Relaxed structures: GaP0.875Sb0.125/AlAs0.875P0.125 on GaAs(001)

Each layer is strained to the substrate's lattice, and an alloy is one quasirandom cell.

A superlattice of the two layers (Al24As21Ga24P24Sb3), relaxed in r2SCAN:
96
Lattice="7.9917 0 0 0 7.9917 0 0 0 33.0892" pbc="T T T"
Ga 0.138 3.994 0.613
Ga 3.85 4.001 0.609
Ga 7.99 0.002 0.724
Ga 3.999 7.987 0.723
Sb 5.987 4 2.04
P 2.003 7.989 2.049
P 1.999 3.999 2.059
P 5.99 7.987 2.068
Ga 2.009 1.989 3.383
Ga 1.998 6.005 3.401
Ga 5.981 1.877 3.485
Ga 5.994 6.113 3.505
P 0.018 1.974 4.712
P 3.977 1.974 4.774
P 0.02 6.014 4.772
P 3.977 6.016 4.778
Ga 0.001 3.959 6.035
Ga 0.02 0.033 6.064
Ga 3.977 0 6.112
Ga 3.997 3.994 6.085
P 1.972 0.021 7.385
P 6.021 0.02 7.394
P 1.973 3.968 7.387
P 6.022 3.97 7.391
Ga 1.878 6.011 8.631
Ga 1.989 1.969 8.742
Ga 6.128 5.99 8.67
Ga 6.004 1.995 8.774
P 0.025 1.978 10.092
P 3.969 1.959 10.093
P 0.032 6.015 10.088
Sb 3.98 6.001 10.105
Ga 0.118 3.992 11.367
Ga 0.013 0.011 11.481
Ga 3.845 3.838 11.485
Ga 3.99 0.122 11.597
P 1.974 0.028 12.879
P 6.02 0.038 12.871
P 1.955 3.966 12.866
Sb 6.008 3.973 12.862
Ga 1.955 1.998 14.236
Ga 1.995 5.994 14.184
Ga 6.029 1.875 14.342
Ga 5.991 6.131 14.275
P 0.019 1.979 15.64
P 3.974 1.983 15.571
P 0.014 6.013 15.565
P 3.976 6.016 15.561
Al 3.961 0.003 16.89
Al 4.035 3.999 16.874
Al 7.95 4.012 16.897
Al 0.031 7.975 16.915
As 2.002 4.003 18.265
P 5.988 4.002 18.26
As 2.003 7.989 18.337
As 5.987 7.989 18.273
Al 5.996 2.044 19.644
Al 5.988 5.951 19.647
Al 1.994 2.018 19.703
Al 2.003 5.978 19.708
As 4.01 2.011 21.087
As 7.977 2.012 21.104
As 4.011 5.984 21.097
As 7.977 5.985 21.088
Al 4.003 0.004 22.499
Al 3.999 3.995 22.514
Al 7.989 4.008 22.525
Al 7.985 7.984 22.51
As 2.005 4.007 23.932
As 5.987 4.007 23.93
As 2.005 7.985 23.931
As 5.987 7.985 23.93
Al 2.001 2.007 25.339
Al 5.992 2.004 25.322
Al 2.042 5.988 25.374
Al 5.951 5.992 25.359
As 4.008 2.014 26.745
As 7.981 2.015 26.744
P 4.009 5.982 26.742
As 7.981 5.981 26.738
Al 4.039 4.04 28.147
Al 4.016 7.951 28.087
Al 7.971 7.99 28.123
Al 7.949 4.002 28.185
As 2.007 4.005 29.543
As 2.007 7.986 29.472
As 5.984 7.986 29.55
P 5.985 4.006 29.552
Al 2.008 1.964 30.907
Al 5.985 2.043 30.926
Al 1.999 6.033 30.92
Al 5.994 5.953 30.939
As 0.019 1.975 32.325
As 3.977 1.974 32.34
As 0.019 6.02 32.34
As 3.977 6.02 32.336
